Relaxed structures: amorphous Co87P13

A learned potential made each cell by melting and quenching, and DFT then relaxed it at 0 K.

A cell of the glass, with its volume free (Co87P13), relaxed in r2SCAN:
100
Lattice="10.2918 0 0 0 10.2918 0 0 0 10.2918" pbc="T T T"
P 2.296 9.374 0.05
Co 1.338 7.374 0.266
P 7.81 2.343 0.379
Co 3.794 7.812 0.442
Co 0.119 2.054 0.644
Co 6.357 6.912 0.58
P 5.791 8.967 0.696
Co 4.456 4.038 0.827
Co 0.193 5.121 0.912
Co 6.451 0.678 1.042
Co 8.068 8.994 1.326
Co 2.103 3.386 1.372
Co 0.133 9.797 1.5
Co 2.19 0.718 1.57
Co 4.217 1.947 1.631
P 8.156 5.587 1.644
Co 9.852 7.408 1.82
Co 3.753 5.987 1.906
Co 8.857 3.533 2.041
Co 6.52 2.922 2.075
Co 4.254 9.909 2.132
Co 5.95 5.27 2.175
Co 8.617 0.974 2.258
Co 2.136 8.406 2.347
Co 1.56 6.031 2.534
Co 5.109 7.735 2.666
Co 0.607 1.828 2.938
P 0.648 3.987 2.969
Co 7.503 7.244 2.959
Co 6.792 9.681 3.206
P 5.493 1.212 3.308
Co 3.034 4.164 3.406
Co 9.504 5.65 3.455
Co 9.247 9.094 3.46
Co 5.083 3.433 3.797
Co 3.251 1.575 3.865
Co 7.355 4.527 3.947
Co 1.372 10.041 4.047
Co 3.08 6.969 4.083
Co 0.684 7.534 4.167
Co 3.674 9.223 4.229
Co 7.426 1.816 4.298
Co 5.159 5.938 4.259
P 9.588 0.838 4.367
Co 9.475 3.303 4.527
Co 6.203 7.987 4.758
Co 1.342 4.896 4.925
Co 8.553 7.342 5.107
Co 1.314 2.275 5.287
Co 5.516 10.237 5.267
Co 7.931 9.831 5.386
P 8.978 5.225 5.622
Co 5.342 2.142 5.806
P 5.503 4.328 5.774
Co 10.005 8.927 5.904
Co 3.168 0.627 5.993
Co 3.3 3.408 5.968
Co 2.066 8.569 5.987
P 2.642 6.399 6.12
Co 7.541 3.472 6.175
Co 6.849 6.058 6.193
Co 9.163 1.637 6.308
Co 4.423 7.945 6.283
Co 0.371 6.54 6.483
P 7.078 1.147 6.731
Co 0.938 0.335 6.813
Co 10.247 3.838 6.937
Co 6.781 8.561 7.003
Co 4.466 5.72 7.179
P 4.817 9.866 7.38
Co 2.028 4.827 7.48
Co 2.058 2.215 7.638
Co 8.778 7.447 7.663
Co 4.36 1.701 7.92
Co 8.365 4.978 7.938
Co 8.905 9.928 7.855
Co 5.993 3.982 8.014
Co 0.767 8.396 8.064
Co 2.779 9.72 8.165
P 10.083 1.968 8.283
Co 7.888 2.328 8.439
Co 2.773 7.133 8.385
Co 6.668 6.434 8.478
Co 6.448 0.294 8.729
Co 3.728 3.824 8.716
Co 0.347 5.953 8.831
Co 5.053 8.159 8.771
Co 7.467 8.538 9.32
Co 0.807 0.384 9.364
Co 1.219 3.603 9.379
Co 4.688 5.794 9.549
Co 9.249 3.874 9.708
Co 5.561 2.382 9.816
Co 2.856 1.965 9.91
Co 9.719 8.533 9.867
Co 4.337 0.094 10.002
Co 8.624 6.406 9.967
Co 8.706 0.425 10.065
Co 6.892 4.5 10.191
Co 2.469 5.391 10.173

A cell of the glass, with its volume free (Co87P13), relaxed in r2SCAN:
100
Lattice="10.298 0 0 0 10.298 0 0 0 10.298" pbc="T T T"
Co 4.868 2.824 0.359
Co 9.024 5.217 0.396
Co 4.107 8.762 0.396
Co 2.437 0.301 0.716
Co 6.609 4.481 0.906
Co 9.328 2.91 0.997
Co 2.482 6.587 1.111
Co 1.002 4.464 1.234
Co 4.267 5.132 1.195
Co 8.392 0.841 1.302
P 6.032 9.68 1.314
Co 2.762 2.717 1.52
Co 5.71 7.207 1.579
Co 8.002 8.742 1.598
Co 0.083 6.57 1.741
Co 0.597 8.893 1.773
Co 0.48 1.144 1.97
Co 7.963 6.492 1.984
P 2.733 8.574 2.009
Co 4.753 1.045 2.13
Co 6.998 2.514 2.151
Co 8.548 4.263 2.688
Co 4.789 3.467 2.778
P 2.622 0.977 2.932
P 9.358 9.962 2.919
Co 2.606 4.809 3.017
Co 6.137 5.326 3.052
Co 4.667 9.028 3.051
Co 0.612 3.186 3.156
Co 6.979 -0.001 3.293
Co 1.7 7.136 3.404
Co 4.183 6.696 3.573
Co 8.86 1.854 3.687
Co 6.661 7.729 3.709
Co 9.493 7.776 3.685
Co 0.228 5.385 3.785
P 5.865 1.772 3.968
Co 2.212 9.444 3.993
Co 2.949 2.733 4.244
Co 8.216 5.954 4.321
Co 0.914 1.243 4.458
Co 6.793 3.659 4.619
Co 4.216 0.399 4.723
Co 4.373 4.575 4.846
Co 9.139 3.801 4.963
Co 9.159 9.955 5.022
P 6.005 6.154 5.242
P 2.955 7.745 5.232
Co 2.251 5.632 5.309
P 7.102 9.137 5.257
Co 0.679 8.164 5.51
Co 1.135 3.561 5.569
Co 7.063 0.963 5.71
Co 5.039 8.258 5.68
Co 4.892 2.447 5.901
Co 10.172 5.988 6.015
Co 9.674 1.804 6.193
Co 2.627 1.568 6.33
Co 8.595 7.808 6.277
P 0.705 10.22 6.262
Co 7.84 5.313 6.456
Co 2.816 9.475 6.534
Co 4.109 6.182 6.814
Co 7.514 2.867 6.912
Co 5.75 4.456 6.883
Co 4.746 0.387 7.167
Co 3.396 3.859 7.243
Co 9.551 3.925 7.256
Co 1.978 7.317 7.377
Co 6.646 9.266 7.37
Co 9.031 10.21 7.475
Co 1.385 5.081 7.604
Co 6.363 6.766 7.668
Co 1.257 2.707 7.84
P 6.907 1.038 8.045
Co 4.372 8.244 8.109
Co 0.086 8.338 8.057
Co 1.282 0.337 8.322
Co 5.419 2.636 8.3
Co 9.183 6.11 8.293
P 8.11 8.084 8.477
Co 9.239 1.928 8.803
Co 3.254 1.876 8.899
Co 7.609 4.233 8.858
P 3.287 9.957 8.935
Co 3.116 6.121 8.977
Co 5.14 4.773 9.172
Co 0.047 4.044 9.353
Co 7.905 10.128 9.603
Co 0.883 6.263 9.674
Co 6.297 8.517 9.738
Co 5.29 0.562 9.79
Co 2.587 4.015 9.76
Co 1.703 8.492 9.832
Co 7.191 6.359 9.911
P 4.913 6.847 9.875
Co 7.152 2.238 10.086
Co 10.202 10.197 10.14
Co 1.052 2.097 10.154
Co 9.426 7.852 10.252

A cell of the glass, with its volume free (Co87P13), relaxed in r2SCAN:
100
Lattice="10.2956 0 0 0 10.2956 0 0 0 10.2956" pbc="T T T"
Co 1.609 2.059 0.053
Co 0.472 6.951 0.081
Co 7.237 8.814 0.087
Co 9.594 2.893 0.244
Co 1.352 10.03 0.275
Co 3.673 5.409 0.375
Co 5.562 1.013 0.565
Co 5.881 6.57 0.588
Co 9.592 8.978 0.797
Co 7.534 4.484 0.941
Co 8.416 6.767 0.927
Co 2.648 8.017 0.888
Co 7.979 0.627 0.997
Co 3.405 0.225 1.115
Co 5.138 8.747 1.181
Co 3.718 2.689 1.328
Co 9.956 4.989 1.363
Co 10.21 1.07 1.753
Co 1.856 5.76 1.789
Co 1.21 3.367 2.093
Co 5.383 4.592 2.069
Co 6.416 2.446 2.214
Co 7.603 8.701 2.334
Co 4.164 6.671 2.432
Co 8.797 2.953 2.484
P 2.046 1.345 2.614
Co 10.274 7.224 2.587
Co 1.409 9.531 2.553
Co 5.944 0.049 2.673
Co 6.879 6.284 2.716
Co 3.767 9.225 3.035
Co 3.273 4.247 3.056
P 2.208 7.548 3.143
P 9.606 9.303 3.14
Co 8.214 0.699 3.343
Co 8.916 5.427 3.277
Co 4.139 1.486 3.362
Co 5.738 8.036 3.633
P 5.066 3.373 4.155
Co 10.293 3.671 4.192
Co 7.152 3.921 4.181
Co 1.642 5.554 4.17
Co 0.207 0.781 4.264
Co 5.162 5.674 4.36
Co 8.396 7.76 4.487
Co 6.343 1.466 4.595
Co 2.082 2.567 4.561
Co 0.825 8.417 4.72
P 8.593 2.373 4.789
P 7.051 9.549 4.821
Co 3.578 7.658 4.92
Co 2.456 0.196 4.977
P 7.539 5.859 5.076
Co 4.748 9.81 5.072
Co 9.974 5.961 5.332
Co 3.489 4.24 5.592
Co 4.38 1.893 5.779
Co 6.143 7.504 5.922
Co 8.381 0.642 6.068
Co 1.113 4.22 6.225
Co 0.148 2.039 6.292
Co 2.003 6.588 6.319
Co 8.806 4.019 6.423
Co 6.113 4.818 6.419
P 0.114 10.012 6.372
P 4.293 6.105 6.485
Co 6.811 2.541 6.572
Co 10.156 7.751 6.784
Co 8.12 8.7 6.833
Co 2.056 8.912 6.854
Co 6.12 10.088 6.939
Co 2.534 2.449 7.076
Co 3.731 0.26 7.211
Co 8.147 6.208 7.22
Co 4.252 8.151 7.349
Co 4.679 3.371 7.749
Co 2.695 4.843 7.886
Co 0.364 5.755 7.901
Co 1.397 0.697 8.136
Co 8.647 2.264 8.138
Co 6.469 7.873 8.331
Co 0.558 3.111 8.377
Co 7.038 4.018 8.479
Co 6.136 1.641 8.575
Co 5.02 5.76 8.566
Co 7.84 10.199 8.636
Co 2.291 6.982 8.817
Co 0.52 8.799 8.816
Co 8.852 7.668 8.985
Co 2.925 9.347 9.106
Co 5.247 9.778 9.132
Co 3.742 1.436 9.224
Co 9.178 4.922 9.344
P 7.232 6.013 9.311
P 3.169 3.516 9.538
Co 9.826 0.761 9.555
P 4.316 7.6 9.668
Co 1.3 4.654 10.013
P 7.395 2.464 10.232
Co 5.371 3.547 10.18

A cell of the glass, with its volume free (Co87P13), relaxed in r2SCAN:
100
Lattice="10.3112 0 0 0 10.3112 0 0 0 10.3112" pbc="T T T"
Co 4.428 4.088 0.216
Co 6.905 8.39 0.168
Co 1.326 5.28 0.389
Co 5.607 6.11 0.54
Co 2.976 8.891 0.53
Co 0.945 1.499 0.598
Co 3.242 6.564 0.585
Co 8.976 0.044 0.767
Co 9.3 7.99 0.824
Co 7.594 2.079 0.879
Co 5.939 0.258 1.145
P 5.324 2.419 1.347
Co 7.815 6.183 1.253
Co 4.966 8.302 1.374
Co 1.117 7.691 1.485
P 10.013 5.718 1.681
Co 8.638 3.977 1.817
P 2.933 4.611 1.834
Co 3.138 2.472 1.924
Co 1.452 9.972 1.994
Co 0.826 3.671 2.209
Co 3.751 0.178 2.293
Co 9.534 1.753 2.34
Co 6.145 4.32 2.27
P 7.723 8.792 2.268
Co 4.295 6.213 2.731
P 1.385 1.626 2.905
Co 7.517 0.6 2.954
Co 1.671 6.029 3.001
Co 6.458 7.153 2.974
Co 9.676 9.539 3.013
Co 3.202 8.276 3.113
Co 9.324 7.134 3.265
Co 5.672 9.463 3.337
Co 5.234 1.814 3.406
P 7.683 5.408 3.55
P 1.058 8.268 3.715
Co 7.882 2.823 3.756
Co 4.011 4.005 3.751
Co 9.783 4.76 3.913
Co 1.275 0.134 4.547
Co 2.793 2.043 4.562
Co 0.105 2.506 4.61
Co 1.797 4.227 4.625
Co 5.668 5.496 4.634
Co 7.691 8.723 4.671
Co 3.977 10.175 4.725
Co 9.03 0.625 4.763
Co 4.986 7.761 4.917
P 5.719 3.288 5.027
Co 3.228 6.211 4.97
Co 6.708 1.248 5.276
Co 0.852 6.536 5.254
Co 8.743 6.399 5.475
Co 2.374 8.566 5.506
Co 9.965 8.672 5.476
Co 7.641 4.4 5.572
P 5.978 9.595 5.802
Co 4.389 1.816 6.179
Co 10.072 4.362 6.198
Co 8.543 2.381 6.344
Co 3.954 4.253 6.304
Co 0.254 0.901 6.544
Co 2.623 0.395 6.635
Co 1.875 2.803 6.749
P 1.851 5.138 6.706
Co 6.698 6.366 6.847
P 4.516 6.453 6.894
P 8.346 7.942 6.914
Co 8.259 10.235 6.947
Co 4.324 8.894 7.045
Co 6.234 3.075 7.193
Co 2.417 7.232 7.395
Co 10.14 6.687 7.456
Co 5.915 0.709 7.595
Co 0.635 9.134 7.598
P 10.103 2.719 7.89
Co 8.365 4.644 7.901
Co 6.588 8.635 8.066
Co 3.864 2.788 8.31
Co 0.723 4.579 8.502
Co 5.51 4.886 8.46
Co 1.703 1.22 8.643
Co 2.718 9.356 8.647
Co 7.912 2.347 8.71
Co 3.071 5.221 8.72
Co 9.686 0.714 8.889
Co 9.019 8.565 8.944
Co 4.59 7.4 9.07
Co 7.251 6.506 9.156
Co 7.373 0.18 9.401
Co 1.152 7.289 9.405
Co 4.973 9.758 9.406
Co 5.71 2.092 9.522
Co 9.435 5.875 9.708
Co 2.195 3.231 9.935
Co 7.111 4.201 10.134
Co 0.76 9.546 10.079
Co 3.483 1.093 10.22
Co 9.776 3.223 10.192
